Relaxed structures: amorphous SiO2/HfO2 with an oxide layer of 75% Pa and 25% Li

Each slab has the added oxide between SiO2 below and HfO2 above. Learned potentials melted, quenched and relaxed it. DFT then relaxed only its middle, for up to 12 steps.

A slab (Hf24Li2O112Pa6Si24), relaxed in r2SCAN:
168
Lattice="10.5 0 0 0 10.5 0 0 0 29" pbc="T T F"
O 3.287 2.171 5.149
O 3.533 9.895 5.093
O 1.272 0.677 5.182
O 3.229 7.18 5.443
O 9.991 2.781 5.536
Si 2.821 0.724 5.696
O 2.45 4.68 5.66
O 5.011 3.895 5.837
O 9.232 0.253 5.885
Si 0.002 1.269 5.943
O 7.404 2.807 5.993
Si 3.462 3.5 6.056
Si 3.416 8.642 6.124
Si 2.376 6.126 6.354
Si 8.826 3.444 6.464
O 0.836 6.633 6.516
O 8.62 5.064 6.563
Si 6.089 3.212 6.84
O 1.993 8.897 6.92
O 7.237 9.408 7.011
O 4.726 8.61 7.057
Si 8.752 9.887 7.185
O 3.221 0.674 7.303
O 6.768 6.92 7.257
Si 0.744 7.982 7.446
O 9.786 8.64 7.357
O 0.48 1.343 7.503
O 5.498 1.942 7.663
O 3.233 3.182 7.655
Si 7.53 5.58 7.679
Si 6.188 8.374 7.675
O 6.457 4.384 7.892
O 3.021 6.167 7.869
O 9.069 2.975 8.006
Si 3.953 1.817 8.204
O 8.807 0.345 8.504
Si 9.789 1.639 8.563
O 1.046 7.557 8.978
O 8.152 5.774 9.156
Si 2.127 6.37 9.218
O 6.223 8.519 9.296
O 1.303 5.031 9.604
O 3.567 1.657 9.701
O 0.043 1.749 10.025
O 3.096 6.827 10.402
O 4.461 10.005 10.496
Si 8.118 5.328 10.707
Si 5.599 8.897 10.728
O 9.506 4.525 10.955
Si 0.584 4.743 11.019
Si 4.006 0.99 11.148
O 7.026 4.208 11.191
O 4.513 4.811 11.285
Si 0.883 1.822 11.441
O 5.161 2.244 11.352
O 7.944 6.699 11.549
O 5.219 7.515 11.531
Si 4.078 6.363 11.574
O 2.326 1.021 11.653
O 1.294 3.419 11.663
Si 5.618 3.706 11.796
O 6.645 9.543 11.867
O 0.885 6.016 11.976
O 10.353 1.38 12.633
O 4.499 0.418 12.759
O 3.423 6.207 13.04
Si 5.948 10.326 13.201
Li 2.788 0.579 13.467
O 5.511 3.757 13.458
Si 0.498 6.34 13.522
Pa 7.708 7.652 13.457
O 9.39 6.374 13.713
O 7.038 0.846 13.8
Pa 3.055 4.279 13.918
O 2.397 2.383 14.093
O 6.543 6.191 14.064
O 1.114 7.72 14.053
O 5.696 9.056 14.223
O 0.956 4.949 14.315
Pa 9.217 1.325 14.482
O 8.691 3.527 14.554
O 8.937 8.898 14.724
Hf 6.912 4.36 15.014
O 0.566 0.174 15.218
Li 5.203 1.853 15.338
O 3.721 0.432 15.35
O 3.362 5.637 15.634
O 0.39 2.64 15.658
Hf 0.204 8.375 15.733
O 3.936 3.265 15.799
Hf 10.075 4.614 16.027
O 8.163 5.513 16.128
Pa 4.228 9.001 16.113
Pa 1.927 1.446 16.204
O 8.653 1.356 16.332
O 6.562 2.814 16.309
O 0.105 6.48 16.274
O 2.136 9.135 16.309
Si 4.191 4.675 16.645
O 5.721 5.259 16.644
O 6.005 9.389 16.982
O 0.839 4.046 17.701
O 0.198 8.573 17.843
O 3.499 0.199 17.925
Hf 7.542 2.287 17.938
O 8.867 3.941 17.857
Hf 7.444 5.652 18.035
O 3.553 7.942 17.981
O 3.692 4.272 18.1
O 8.505 7.446 18.128
O 0.897 0.717 18.282
O 8.17 0.322 18.48
Hf 1.96 9.359 18.512
Hf 7.25 8.984 18.556
O 6.155 7.048 18.772
O 5.84 1.783 18.974
O 6.586 4.124 19.064
Pa 10.443 4.187 19.492
Hf 9.866 0.306 19.625
O 0.839 6.043 19.601
Hf 10.012 7.544 19.585
Hf 4.541 0.501 19.655
Hf 4.725 3.832 19.687
Hf 4.52 7.538 19.703
O 5.787 9.362 19.827
O 9.227 2.243 19.985
O 8.811 5.688 20.009
O 0.691 9.236 20.117
O 3.514 2.226 20.203
O 3.881 5.698 20.223
O 8.646 9.111 20.189
O 3.296 9.252 20.18
O 4.691 0.481 21.814
O 9.942 0.471 21.828
O 4.691 3.978 21.814
O 9.944 3.973 21.83
O 4.692 7.48 21.81
O 9.944 7.475 21.831
O 2.164 0.475 22.009
O 7.416 0.485 22.02
O 2.166 3.978 22.012
O 7.418 3.981 22.019
O 2.163 7.478 22.008
O 7.42 7.483 22.019
Hf 3.283 2.228 22.295
Hf 8.534 2.231 22.315
Hf 3.282 5.73 22.295
Hf 8.535 5.731 22.315
Hf 3.282 9.228 22.293
Hf 8.534 9.234 22.313
Hf 0.702 0.474 23.408
Hf 5.943 0.483 23.402
Hf 0.703 3.975 23.41
Hf 5.944 3.982 23.402
Hf 0.702 7.476 23.409
Hf 5.944 7.483 23.399
O 1.853 2.225 23.827
O 4.653 2.235 23.77
O 7.094 2.235 23.837
O 9.911 2.225 23.783
O 1.85 5.729 23.827
O 4.651 5.735 23.769
O 7.091 5.733 23.832
O 9.907 5.724 23.788
O 1.851 9.223 23.827
O 4.651 9.233 23.767
O 7.091 9.234 23.833
O 9.907 9.232 23.787

A slab (Hf24Li2O112Pa6Si24), relaxed in r2SCAN:
168
Lattice="10.5 0 0 0 10.5 0 0 0 29" pbc="T T F"
O 6.418 1.572 5.172
O 6.151 4.342 5.198
O 4.098 6.416 5.173
O 1.29 6.825 5.217
O 8.534 3.008 5.345
O 9.166 7.465 5.317
O 7.341 9.453 5.479
O 0.769 2.7 5.744
Si 6.956 3.012 5.741
O 6.619 6.899 5.749
O 4.811 10.078 5.737
O 10.021 4.987 5.807
Si 5.498 5.743 5.805
Si 6.309 0.128 5.931
Si 10.364 6.546 5.947
Si 2.75 7.057 5.912
Si 7.791 7.989 6.032
O 2.774 8.665 6.143
O 2.642 0.963 6.202
Si 9.867 3.431 6.152
Si 3.431 10.082 6.566
Si 2.055 2.389 6.7
O 3.116 3.634 6.72
O 5.06 5.32 7.312
O 2.64 6.227 7.306
O 6.863 2.955 7.374
O 6.517 0.387 7.516
O 10.346 6.828 7.558
O 8.091 8.083 7.639
O 9.66 3.035 7.727
Si 3.524 4.917 7.665
O 3.594 10.123 8.172
O 1.585 2.335 8.258
Si 6.589 1.735 8.402
Si 9.029 7.041 8.479
O 8.13 5.674 8.652
Si 9.33 4.335 8.826
O 0.306 5.015 9.067
O 5.214 2.074 9.186
O 3.038 4.59 9.162
O 7.642 1.634 9.632
O 4.603 7.882 9.564
Si 3.843 9.341 9.593
Si 1.587 1.97 9.823
Si 1.624 4.729 9.962
O 9.159 7.642 9.96
O 3.01 1.421 10.217
O 9.069 3.654 10.237
O 2.339 9.153 10.21
O 0.679 0.752 10.384
Si 4.563 1.394 10.517
O 4.849 10.28 10.487
O 1.342 3.312 10.684
Si 8.093 2.57 10.896
Si 5.077 7.056 10.906
O 4.944 5.439 10.987
O 1.845 5.862 11.068
O 6.672 7.287 11.187
Si 1.463 10.07 11.228
Si 8.24 7.756 11.298
O 6.994 3.472 11.678
O 8.116 9.292 11.738
O 4.797 2.168 11.902
O 3.841 7.491 11.97
O 8.717 1.656 12.065
O 0.26 9.39 12.053
Si 2.625 6.435 12.344
O 9.13 6.943 12.413
O 2.525 10.383 12.474
Pa 5.239 4.177 12.695
O 1.421 7.308 13.078
Li 7.063 1.977 13.198
Pa 9.153 10.35 13.189
O 3.271 5.379 13.379
Si 10.312 6.991 13.533
O 7.055 0.211 13.744
O 0.254 0.912 14.027
O 5.781 5.827 14.062
O 10.367 5.557 14.248
O 6.167 3.187 14.288
Pa 2.491 9.322 14.261
O 4.573 8.533 14.411
O 10.011 8.285 14.512
Hf 5.817 10.078 15.119
O 3.853 0.348 15.181
Pa 4.454 6.489 15.458
O 2.549 7.597 15.546
O 1.09 3.289 15.64
O 4.001 3.952 15.626
O 7.168 8.659 15.653
O 9.174 0.081 15.943
O 9.009 2.792 15.924
Hf 9.922 4.588 15.913
Hf 0.312 1.429 15.964
O 1.592 10.276 16.04
O 6.518 1.297 16.078
O 8.569 6.248 16.092
Hf 5.745 3.161 16.239
Pa 8.923 8.49 16.623
O 6.417 4.962 16.924
Hf 2.49 3.775 17.016
Hf 3.226 0.282 17.218
O 0.832 5.266 17.218
Li 1.813 7.02 17.222
O 5.095 7.525 17.158
O 5.13 10.015 17.249
Hf 8.104 1.246 17.35
Si 7.721 5.778 17.446
O 3.474 5.541 17.452
O 1.869 1.799 17.639
O 4.306 2.235 17.642
O 0.171 8.387 17.704
O 9.95 1.663 18.012
O 8.927 4.914 18.096
O 7.714 9.907 18.142
O 7.473 7.191 18.213
O 6.922 2.55 18.328
O 2.668 9.432 18.534
Pa 5.804 8.705 18.739
O 2.023 3.962 19.115
Hf 0.175 5.39 19.228
O 1.913 6.734 19.334
Hf 0.765 2.014 19.442
Hf 5.382 2.073 19.376
Hf 3.525 5.533 19.453
Hf 1.065 8.698 19.537
O 5.04 0.153 19.841
O 0.371 0.097 19.947
O 4.678 3.816 19.922
O 4.75 7.122 19.853
O 10.069 7.173 19.944
O 10.154 3.57 19.973
O 3.233 1.901 21.552
O 8.483 1.901 21.555
O 3.233 5.403 21.552
O 8.483 5.402 21.554
O 3.234 8.901 21.552
O 8.484 8.899 21.554
O 5.762 5.399 21.749
O 5.762 8.901 21.748
O 0.511 1.898 21.754
O 5.762 1.9 21.75
O 0.511 5.398 21.753
O 0.512 8.899 21.751
Hf 9.901 0.146 22.039
Hf 4.651 0.151 22.036
Hf 9.899 3.648 22.04
Hf 4.65 3.651 22.035
Hf 9.899 7.148 22.04
Hf 4.649 7.15 22.034
Hf 1.987 1.898 23.139
Hf 7.236 1.899 23.14
Hf 1.987 5.397 23.139
Hf 7.236 5.399 23.14
Hf 1.988 8.897 23.138
Hf 7.235 8.899 23.139
O 3.284 0.15 23.509
O 8.533 0.149 23.512
O 3.282 3.65 23.507
O 8.532 3.651 23.513
O 3.283 7.15 23.51
O 8.533 7.15 23.514
O 0.842 0.147 23.564
O 6.091 0.151 23.561
O 0.842 3.648 23.567
O 6.091 3.651 23.563
O 0.843 7.148 23.564
O 6.091 7.151 23.561

A slab (Hf24Li2O112Pa6Si24), relaxed in r2SCAN:
168
Lattice="10.5 0 0 0 10.5 0 0 0 29" pbc="T T F"
O 2.559 4.74 5.126
O 4.433 6.752 5.139
O 5.259 4.156 5.195
O 10.474 4.151 5.463
Si 4.066 5.213 5.573
O 2.59 8.597 5.572
O 5.133 9.379 5.635
O 5.955 1.586 5.68
O 7.864 3.404 5.873
O 10.284 9.016 5.85
Si 4.122 8.143 5.979
Si 6.244 3.152 6.06
Si 1.242 4.993 6.077
O 0.971 6.608 6.109
O 7.634 10.082 6.137
Si 6.064 0.06 6.294
Si 1.165 8.214 6.28
Si 9.262 3.897 6.537
Si 8.955 9.348 6.776
O 3.843 5.244 7.172
O 9.126 5.378 7.179
O 8.441 7.936 7.35
O 5.896 3.523 7.606
O 1.379 4.453 7.629
O 4.256 7.725 7.577
O 5.434 0.229 7.793
O 9.848 2.943 7.752
O 1.408 8.662 7.813
O 6.817 6.023 7.953
Si 8.358 6.497 8.029
O 9.446 10.3 7.99
Si 3.867 6.323 8.366
Si 0.545 3.571 8.726
Si 6.134 4.733 8.667
O 1.469 2.249 9.181
Si 6.056 10.374 9.267
O 7.428 0.759 9.396
O 4.824 5.446 9.389
O 2.844 7.068 9.409
Si 1.661 8.312 9.379
Si 8.932 0.152 9.482
O 6.492 8.789 9.455
O 8.491 6.847 9.609
O 7.151 4.21 9.783
O 1.79 9.906 9.931
O 0.103 4.495 9.954
Si 1.183 0.957 10.177
O 10.055 1.006 10.208
O 0.647 7.47 10.287
Si 7.752 8.142 10.284
O 5 0.23 10.441
O 8.847 9.313 10.387
Si 7.641 4.26 11.302
O 8.422 2.881 11.616
Li 3.706 5.899 11.594
O 1.652 1.348 11.674
Pa 0.361 5.803 11.705
O 2.198 4.588 11.845
O 8.704 5.347 11.815
O 7.316 7.759 11.796
Si 5.074 0.768 11.988
O 4.247 2.149 12.099
O 6.25 4.288 12.208
O 6.709 0.816 12.298
O 9.915 7.524 12.557
Li 3.083 9.13 12.651
O 3.165 7.204 12.793
Pa 2.352 2.79 13.046
Si 8.416 7.807 13.006
Si 9.108 2.886 13.084
O 0.079 3.515 13.182
O 4.539 10.277 13.161
Si 7.735 0.396 13.446
O 9.054 1.321 13.476
O 8.345 9.381 13.564
Si 6.283 3.858 13.765
O 7.936 3.652 14.063
O 1.156 6.057 14.067
Si 2.294 7.24 14.134
O 1.647 8.785 14.052
O 8.011 6.96 14.303
O 5.424 2.654 14.395
O 2.432 1.015 14.559
O 2.896 3.988 14.703
O 5.819 5.083 14.748
O 7.036 0.452 14.935
Pa 4.708 0.695 15.344
O 9.741 5.18 15.711
O 2.848 7.153 15.673
Pa 7.834 5.464 15.828
Pa 1.498 9.935 15.803
O 10.03 0.548 15.907
Hf 1.36 4.97 15.924
Pa 8.414 9.569 16.142
O 3.559 9.727 16.177
Hf 4.613 3.972 16.306
O 10.269 8.494 16.337
O 3.889 2.146 16.406
O 6.846 8.257 16.369
O 0.718 3.213 16.607
O 6.837 3.66 16.663
O 3.124 4.968 17.107
O 1.118 6.236 17.529
O 5.719 0.686 17.62
Hf 10.255 1.892 17.618
O 1.377 0.636 17.7
O 5.382 6.023 17.683
O 8.39 0.791 17.808
Hf 3.176 6.957 17.805
O 8.341 6.205 17.864
O 8.522 8.666 18.163
Hf 6.867 2.415 18.318
O 4.944 3.348 18.337
Hf 6.573 7.655 18.343
O 1.824 8.533 18.331
O 8.96 3.304 18.448
Hf 10.367 7.539 18.366
O 4.671 8.501 18.444
Hf 5.125 10.289 19.349
Hf 5.126 4.962 19.484
Hf 8.524 4.971 19.512
Hf 1.48 10.222 19.496
Hf 8.542 10.163 19.58
O 3.504 6.208 19.713
O 10.324 1.084 19.762
O 6.865 3.806 19.803
O 10.301 9.042 19.792
O 6.765 9.088 19.776
O 3.314 0.552 19.882
O 6.781 6.299 19.932
O 10.072 6.26 19.904
O 6.826 1.081 19.96
O 1.551 5.088 21.601
O 5.053 5.089 21.602
O 8.554 5.088 21.6
O 1.553 10.337 21.603
O 5.051 10.338 21.603
O 8.555 10.338 21.603
O 1.553 2.363 21.795
O 5.053 2.364 21.797
O 8.55 2.364 21.795
O 1.552 7.615 21.793
O 5.053 7.615 21.796
O 8.552 7.614 21.795
Hf 3.302 1.248 22.086
Hf 6.801 1.249 22.086
Hf 10.301 1.249 22.085
Hf 3.302 6.5 22.084
Hf 6.802 6.5 22.084
Hf 10.302 6.499 22.083
Hf 1.553 3.835 23.184
Hf 5.053 3.835 23.185
Hf 8.552 3.835 23.184
Hf 1.553 9.085 23.185
Hf 5.053 9.085 23.186
Hf 8.554 9.085 23.186
O 3.303 2.688 23.61
O 6.802 2.687 23.613
O 10.302 2.688 23.608
O 3.301 5.129 23.558
O 6.804 5.128 23.558
O 10.301 5.129 23.558
O 3.301 7.937 23.61
O 6.803 7.936 23.612
O 10.303 7.937 23.609
O 3.302 10.379 23.561
O 6.802 10.377 23.56
O 10.303 10.379 23.56

A slab (Hf24Li2O112Pa6Si24), relaxed in r2SCAN:
168
Lattice="10.5 0 0 0 10.5 0 0 0 29" pbc="T T F"
O 8.712 0.802 5.161
O 3.571 0.845 5.328
O 0.924 1.578 5.276
O 3.072 6.178 5.317
O 9.361 3.34 5.403
O 2.744 3.464 5.417
O 8.337 8.736 5.602
O 6.132 10.405 5.559
Si 9.87 1.815 5.74
O 0.664 5.128 5.724
Si 2.43 1.911 5.845
O 8.807 6.131 5.812
O 4.128 8.732 5.787
Si 7.721 10.218 5.904
Si 2.249 4.91 5.965
Si 9.651 4.77 6.146
Si 4.583 10.281 6.086
Si 3.612 7.319 6.373
Si 8.448 7.494 6.643
O 9.931 1.533 7.344
O 4.711 6.505 7.251
O 7.008 7.413 7.336
O 2.352 7.602 7.383
O 2.51 1.845 7.472
O 7.852 10.403 7.517
O 2.392 4.998 7.59
O 4.439 0.126 7.689
O 9.295 4.494 7.719
O 9.434 7.773 7.92
O 7.606 2.42 8.013
O 6.715 4.896 8.101
Si 6.062 6.389 8.111
Si 8.604 1.15 8.198
Si 2.115 6.365 8.421
Si 3.667 1.329 8.49
Si 7.96 3.932 8.472
O 4.771 2.489 8.866
O 0.679 6.435 9.131
Si 9.997 7.471 9.353
O 5.843 6.923 9.611
O 8.851 0.711 9.71
O 3.079 6.25 9.694
O 3.162 0.685 9.872
O 10.347 8.938 9.952
O 8.454 3.875 10.056
O 8.921 6.781 10.343
O 3.327 8.642 10.326
Si 4.556 3.223 10.414
O 2.964 3.601 10.556
O 5.467 4.583 10.613
Si 9.31 9.973 10.628
Si 5.588 6.149 11.013
Si 3.014 7.21 10.992
Si 3.61 10.066 10.979
O 0.393 3.154 11.088
O 8.015 9.088 11.204
Si 9.339 3.591 11.398
Si 8.187 7.472 11.619
O 5.011 2.376 11.723
O 5.054 10.228 11.704
O 10.062 0.223 11.8
Si 1.868 3.468 11.757
O 4.292 6.671 11.845
O 1.614 7.261 11.789
O 6.854 6.621 11.932
O 2.675 10.351 12.279
O 8.535 2.599 12.411
O 9.524 4.809 12.512
Li 6.773 10.182 12.545
Li 6.671 2.611 12.686
O 1.656 4.805 12.694
O 2.479 2.447 12.832
O 9.162 7.477 12.897
Pa 0.423 6.366 13.308
Si 10.05 0.091 13.379
Pa 4.006 1.072 13.372
O 0.543 9.413 13.82
O 6.144 1.13 14.05
O 10.433 1.549 14.01
O 8.569 10.2 13.958
Pa 9.288 3.204 14.522
O 7.282 3.543 14.71
O 1.908 7.363 14.725
O 2.374 0.686 14.912
O 4.258 9.497 15.086
O 10.16 5.237 15.213
O 4.282 2.344 15.48
Hf 1.497 9.48 15.514
Hf 6.264 2.149 15.802
O 4.32 6.511 15.862
Hf 8.297 9.937 15.899
O 8.569 1.615 16.017
Si 2.729 6.821 15.999
O 6.884 8.564 15.961
O 10.036 8.825 16.21
O 0.696 2.944 16.431
Hf 2.501 1.831 16.518
O 2.099 5.547 16.74
Pa 5.008 8.969 16.796
O 0.93 0.368 16.927
O 2.555 8.212 16.939
O 6.476 0.404 17.009
O 6.162 3.637 17.335
Hf 10.483 5.279 17.366
O 3.567 0.297 17.578
O 8.918 3.77 17.598
Pa 4.652 5.085 17.673
Hf 10.051 1.884 17.774
O 3.33 3.384 17.765
O 8.888 6.898 17.842
O 8.99 10.438 17.928
O 4.35 7.086 18.285
Hf 10.15 8.562 18.256
O 0.783 6.848 18.488
O 6.434 8.766 18.802
O 0.611 4.198 18.866
O 1.234 1.692 18.982
O 6.319 5.45 19.085
Pa 7.228 0.233 19.246
Hf 7.621 3.73 19.165
Hf 2.583 7.353 19.321
O 1.236 9.117 19.338
Hf 2.59 0.161 19.355
O 6.388 2.015 19.433
Hf 7.626 7.016 19.38
Hf 2.271 3.439 19.487
O 8.894 1.968 19.624
O 3.319 5.305 19.712
O 8.712 5.338 19.934
O 8.848 8.736 19.859
O 3.698 8.978 19.906
O 3.571 1.84 19.983
O 2.422 0.127 21.517
O 7.674 0.121 21.516
O 2.422 3.615 21.508
O 7.677 3.633 21.508
O 2.428 7.104 21.514
O 7.68 7.132 21.506
O 4.946 0.125 21.711
O 10.2 0.123 21.722
O 4.951 3.623 21.695
O 10.199 3.626 21.709
O 4.953 7.12 21.697
O 10.207 7.127 21.706
Hf 3.83 1.875 21.998
Hf 9.088 1.876 22
Hf 3.832 5.37 21.992
Hf 9.087 5.378 21.993
Hf 3.839 8.869 21.995
Hf 9.087 8.873 22.005
Hf 1.172 0.121 23.105
Hf 6.419 0.125 23.096
Hf 1.171 3.622 23.097
Hf 6.416 3.628 23.088
Hf 1.171 7.118 23.099
Hf 6.421 7.123 23.088
O 0.02 1.876 23.53
O 2.461 1.875 23.474
O 5.268 1.881 23.521
O 7.707 1.882 23.462
O 0.018 5.376 23.526
O 2.461 5.361 23.468
O 5.266 5.374 23.517
O 7.708 5.382 23.459
O 0.022 8.868 23.535
O 2.463 8.865 23.462
O 5.272 8.871 23.52
O 7.711 8.874 23.471

A slab (Hf24Li2O112Pa6Si24), relaxed in r2SCAN:
168
Lattice="10.5 0 0 0 10.5 0 0 0 29" pbc="T T F"
O 4.519 5.859 5.089
O 6.736 7.377 5.228
O 4.384 8.617 5.19
O 4.951 3.143 5.423
O 5.227 0.574 5.625
O 8.844 5.83 5.566
Si 5.155 7.275 5.612
O 8.979 3.137 5.765
O 2.621 10.382 5.878
O 0.638 4.596 6.022
Si 4.517 4.554 6.08
Si 4.161 9.939 6.097
Si 8.043 7.101 6.162
O 9.036 8.365 6.224
O 8.569 0.456 6.271
O 1.422 2.11 6.332
Si 9.541 4.578 6.282
Si 5.426 1.963 6.44
Si 8.461 1.982 6.787
O 3.075 4.313 6.773
Si 1.598 0.597 6.913
Si 1.624 3.633 6.887
O 6.899 2.22 7.006
Si 9.264 9.726 7.061
O 0.322 10.137 7.106
O 5.689 4.797 7.187
O 5.017 7.252 7.238
O 7.51 6.721 7.66
O 4.37 9.854 7.736
O 4.508 1.939 7.794
O 9.303 4.631 7.915
Si 6.006 6.187 7.959
O 9.339 2.092 8.168
O 2.257 0.732 8.392
O 1.1 3.578 8.44
O 8.564 9.489 8.528
Si 3.866 0.668 8.578
Si 10.008 3.449 8.8
O 5.392 6.066 9.411
O 6.691 10.465 9.812
Si 7.924 9.427 10.012
O 4.301 0.775 10.117
O 7.534 7.82 10.269
O 9.935 3.573 10.409
O 6.295 2.546 10.623
Si 5.805 0.976 10.68
Si 4.511 6.102 10.747
O 3.014 6.715 10.754
O 4.64 4.559 11.29
O 7.183 5.158 11.294
O 8.736 9.94 11.319
Si 7.023 6.819 11.458
Si 6.143 3.881 11.559
O 5.426 7.076 11.684
Si 10.099 3.169 11.987
O 5.932 0.401 12.204
O 0.847 2.122 12.203
Li 9.808 8.609 12.215
Si 2.48 7.009 12.294
O 8.728 2.397 12.374
O 0.832 6.92 12.43
O 3.025 0.536 12.632
O 7.789 7.356 12.73
O 10.458 4.467 12.929
O 3.024 8.361 12.929
O 5.957 3.395 13.085
O 3.073 5.724 13.082
Si 1.95 1.562 13.231
Pa 7.949 0.626 13.35
Si 0.309 5.889 13.652
Pa 4.375 9.845 13.778
O 2.85 2.755 13.905
O 9.046 9.145 14.018
Pa 4.304 4.406 14.138
Si 8.341 7.669 14.208
O 5.74 5.817 14.331
O 9.479 6.515 14.298
O 5.935 8.727 14.278
O 1.378 0.862 14.6
O 6.202 0.989 14.74
O 9.213 1.223 14.691
O 1.295 6.029 14.908
O 7.63 7.374 15.623
O 3.866 0.345 15.66
O 3.909 8.329 15.751
Hf 5.631 7.143 15.85
O 4.587 2.878 16.014
O 3.925 5.79 16.038
O 0.809 8.628 16.038
Si 5.919 1.824 16.118
Hf 2.489 1.906 16.082
O 2.193 3.901 16.215
Pa 10.21 10.416 16.235
O 7.151 2.866 16.279
Hf 2.235 7.205 16.259
Li 9.289 6.748 16.404
O 8.211 9.988 16.453
O 0.544 1.934 16.753
O 9.342 5.023 17.112
O 5.715 0.846 17.432
O 5.974 5.781 17.507
Hf 4.07 9.813 17.525
O 2.409 0.499 17.715
Hf 3.968 4.48 17.677
Pa 0.575 3.928 17.807
O 1.99 5.866 17.849
O 5.874 8.39 17.855
Pa 7.52 4.129 17.954
O 9.133 7.713 18.017
O 2.796 8.261 18.033
O 9.187 2.745 18.22
O 2.662 3.001 18.332
Hf 7.837 9.224 18.261
O 5.573 3.313 18.42
O 9.752 10.385 18.456
O 4.102 5.582 19.342
O 4.242 0.139 19.422
O 7.424 0.233 19.545
O 0.143 5.077 19.538
Hf 5.835 6.841 19.489
Hf 2.574 1.442 19.623
Hf 5.789 1.553 19.589
O 7.589 5.529 19.57
Hf 2.48 6.982 19.572
Hf 9.195 1.395 19.675
Hf 9.417 6.659 19.665
O 0.639 2.182 19.969
O 7.541 2.684 20.108
O 0.641 7.767 20.112
O 7.552 8.001 20.067
O 4.207 7.923 20.164
O 4.105 2.54 20.265
O 5.857 1.448 21.777
O 9.352 1.448 21.777
O 2.365 1.451 21.775
O 2.361 6.707 21.751
O 5.855 6.702 21.755
O 9.353 6.703 21.752
O 2.364 9.234 21.949
O 9.362 9.232 21.95
O 2.362 3.977 21.96
O 5.857 3.975 21.971
O 9.358 3.974 21.966
O 5.867 9.232 21.952
Hf 0.612 8.117 22.229
Hf 4.113 8.114 22.23
Hf 7.612 8.114 22.233
Hf 0.61 2.862 22.258
Hf 4.109 2.859 22.263
Hf 7.607 2.861 22.264
Hf 2.361 5.455 23.339
Hf 5.857 5.455 23.347
Hf 9.359 5.455 23.342
Hf 2.365 0.193 23.353
Hf 5.864 0.193 23.356
Hf 9.362 0.193 23.355
O 0.611 1.488 23.728
O 4.111 1.487 23.737
O 7.606 1.489 23.738
O 0.608 6.747 23.701
O 4.107 6.747 23.708
O 7.606 6.747 23.709
O 0.611 4.307 23.776
O 4.106 4.305 23.783
O 7.609 4.308 23.781
O 0.613 9.545 23.767
O 4.115 9.543 23.767
O 7.616 9.544 23.772
